Relaxed surfaces of Ti3Si4AlGe (Cmc21)

Miller indices refer to the conventional cell with roughly a = 3.6 Å, b = 13.6 Å, c = 10.8 Å. A slab's termination, or an adsorbate's site, needn't be the most stable one. Unless it was free, the lattice is the bulk crystal's, which may come from another functional.

A (133) slab with OH added as an adsorbate (Al8Ge8HOSi32Ti24), relaxed in r2SCAN with the first 36 atoms held:
74
Lattice="8.6765 0 0 -1.9986 13.7335 0 0 0 21.7556" pbc="T T F"
Si 5.971 0.607 5.99
Ge 1.621 2.759 6.12
Si -0.352 5.157 6.104
Ge 4.929 9.666 6.135
Si 1.832 9.788 6.09
Al 2.649 5.116 6.22
Si 3.792 7.4 6.24
Al 6.002 12.038 6.235
Si 0.453 0.619 6.314
Si 4.805 2.689 6.324
Si 7.076 7.208 6.294
Ti -0.912 9.71 6.347
Si 0.536 11.805 6.288
Ti 3.244 0.62 6.352
Ti 5.546 5.205 6.362
Ti 7.465 2.706 6.452
Ti 1.028 7.358 6.539
Ti 3.218 11.94 6.468
Si 1.713 12.652 8.32
Ti 3.182 3.461 8.429
Si 6.009 3.487 8.384
Ti 5.403 8.004 8.397
Si -0.515 8.119 8.352
Ti -1.064 12.64 8.425
Ge 8.012 1.074 8.511
Al 0.424 3.405 8.52
Si 1.573 5.65 8.522
Ge 2.663 7.946 8.505
Al 3.801 10.253 8.543
Si 4.878 12.533 8.5
Ti 5.272 0.984 8.593
Ti 7.515 5.603 8.643
Ti 1.043 10.179 8.62
Si 2.514 0.969 8.716
Si 4.737 5.504 8.681
Si 6.892 10.142 8.656
Si 3.858 1.707 10.611
Si 5.972 6.335 10.634
Si -0.454 10.866 10.563
Ti 0.97 1.671 10.671
Ti 3.177 6.231 10.667
Ti 5.39 10.869 10.662
Al 6.834 1.631 10.83
Si 7.983 3.89 10.792
Ge 0.394 6.173 10.767
Si 4.666 8.388 10.832
Ti 7.437 8.423 10.844
Al 1.494 8.488 10.832
Si 2.606 10.773 10.787
Ti 1.027 12.967 10.822
Ge 3.766 13.026 10.779
Si 2.552 3.74 10.852
Ti 5.275 3.859 10.87
Si -1.686 12.943 10.904
Ti 1.006 4.48 12.721
Ti 3.19 9.15 12.764
Si 5.779 9.262 12.826
Ti 5.48 13.656 12.802
Ti 2.953 2.146 12.896
Si 3.621 4.659 12.946
Ti -1.296 11.255 12.898
Si 1.502 0.036 12.981
Ge 6.946 4.306 13.04
Ti 5.216 6.686 13.039
Si 0.304 9.122 12.997
Si 5.693 2.143 13.087
Ge 1.527 11.258 13.128
Al 2.635 13.594 13.113
Si 0.22 2.054 13.186
Si 2.419 6.686 13.238
Al -0.466 6.776 13.324
Si 4.648 11.288 13.27
O 6.745 6.884 14.456
H 6.703 7.716 14.949

A (133) slab with OH added as an adsorbate (Al8Ge8HOSi32Ti24), relaxed in r2SCAN with the first 36 atoms held:
74
Lattice="8.6765 0 0 -1.9986 13.7335 0 0 0 21.7556" pbc="T T F"
Si 4.73 11.275 5.995
Si 0.167 2.107 6.091
Si 2.348 6.738 6.089
Si 5.732 2.198 6.227
Ge 6.904 4.456 6.177
Al -0.619 6.818 6.164
Ge 1.566 11.283 6.239
Al 2.657 13.65 6.206
Si 1.47 0.089 6.289
Ti 2.935 2.186 6.341
Si 3.602 4.688 6.292
Si 0.353 9.14 6.279
Si 5.878 9.199 6.316
Ti 5.116 6.701 6.362
Ti -1.248 11.267 6.358
Ti 0.982 4.512 6.535
Ti 3.202 9.19 6.471
Ti 5.46 13.703 6.456
Si -1.711 12.972 8.32
Si 2.511 3.774 8.355
Ti 5.289 3.873 8.393
Ti -1.183 8.449 8.416
Si 4.666 8.412 8.38
Ti 1.047 12.987 8.443
Al 6.874 1.675 8.516
Si 8.023 3.92 8.514
Ge 0.438 6.216 8.531
Al 1.575 8.523 8.492
Si 2.652 10.803 8.536
Ge 3.787 13.077 8.525
Ti 0.956 1.731 8.607
Ti 3.178 6.273 8.639
Ti 5.386 10.91 8.611
Si 3.783 1.757 8.651
Si 5.936 6.389 8.683
Si -0.513 10.922 8.716
Si 2.461 1.029 10.559
Si 4.707 5.551 10.629
Si 6.807 10.198 10.623
Ti 5.274 1.02 10.675
Ti 7.517 5.646 10.667
Ti 1.031 10.237 10.658
Ge 8.042 1.11 10.772
Al 0.52 3.437 10.835
Ti 3.235 3.489 10.847
Si 6.011 3.508 10.832
Si 1.62 5.693 10.776
Ge 2.696 7.987 10.766
Al 3.854 10.294 10.825
Si 4.896 12.581 10.792
Ti 5.424 8.021 10.859
Si -0.551 8.156 10.851
Ti -1.045 12.66 10.851
Si 1.686 12.682 10.902
Ti 1.013 7.396 12.711
Si 4.902 2.628 12.831
Ti 7.48 2.748 12.787
Ti 3.198 11.993 12.79
Ti 3.283 0.638 12.907
Si 7.07 7.232 12.939
Ti -0.922 9.746 12.894
Si 0.475 0.637 12.997
Ti 5.463 5.217 13.033
Si 3.733 7.563 12.954
Si 0.516 11.85 12.98
Al 6.009 12.079 13.064
Ge 1.648 2.773 13.167
Si -0.394 5.206 13.221
Al 2.551 5.178 13.24
Ge 4.971 9.711 13.207
Si 1.802 9.836 13.18
Si 6.058 0.595 13.27
O 3.945 5.013 14.454
H 3.963 4.165 14.92

A (133) slab with OH added as an adsorbate (Al8Ge8HOSi32Ti24), relaxed in r2SCAN with the first 36 atoms held:
74
Lattice="8.6765 0 0 -1.9986 13.7335 0 0 0 21.7556" pbc="T T F"
Si 5.971 0.607 5.99
Ge 1.621 2.759 6.12
Si -0.352 5.157 6.104
Ge 4.929 9.666 6.135
Si 1.832 9.788 6.09
Al 2.649 5.116 6.22
Si 3.792 7.4 6.24
Al 6.002 12.038 6.235
Si 0.453 0.619 6.314
Si 4.805 2.689 6.324
Si 7.076 7.208 6.294
Ti -0.912 9.71 6.347
Si 0.536 11.805 6.288
Ti 3.244 0.62 6.352
Ti 5.546 5.205 6.362
Ti 7.465 2.706 6.452
Ti 1.028 7.358 6.539
Ti 3.218 11.94 6.468
Si 1.713 12.652 8.32
Ti 3.182 3.461 8.429
Si 6.009 3.487 8.384
Ti 5.403 8.004 8.397
Si -0.515 8.119 8.352
Ti -1.064 12.64 8.425
Ge 8.012 1.074 8.511
Al 0.424 3.405 8.52
Si 1.573 5.65 8.522
Ge 2.663 7.946 8.505
Al 3.801 10.253 8.543
Si 4.878 12.533 8.5
Ti 5.272 0.984 8.593
Ti 7.515 5.603 8.643
Ti 1.043 10.179 8.62
Si 2.514 0.969 8.716
Si 4.737 5.504 8.681
Si 6.892 10.142 8.656
Si 3.862 1.711 10.613
Ti 3.186 6.243 10.632
Si 5.949 6.345 10.624
Si -0.459 10.867 10.561
Ti 0.972 1.682 10.677
Ge 0.42 6.165 10.719
Ti 5.395 10.87 10.664
Al 6.835 1.64 10.831
Si 2.559 3.75 10.839
Si 7.978 3.898 10.806
Si 2.611 10.771 10.781
Ti 1.03 12.964 10.824
Ge 3.774 13.03 10.783
Ti 5.286 3.873 10.899
Si 4.684 8.393 10.855
Ti 7.436 8.412 10.853
Al 1.481 8.492 10.89
Si -1.69 12.953 10.902
Ti 1.022 4.488 12.712
Ti 3.215 9.173 12.769
Ti 5.488 13.674 12.814
Ti 2.967 2.168 12.899
Si 3.605 4.687 12.893
Si 5.847 9.245 12.853
Ti -1.281 11.276 12.897
Si 1.508 0.058 12.965
Si 5.725 2.156 13.099
Ge 6.974 4.376 13.072
Al -0.431 6.783 13.093
Si 0.235 9.161 13.098
Ge 1.563 11.26 13.096
Al 2.641 13.616 13.104
Si 0.226 2.07 13.195
Si 2.388 6.725 13.157
Ti 5.22 6.698 13.181
Si 4.697 11.271 13.278
O 5.749 6.815 14.911
H 5.973 7.324 15.69
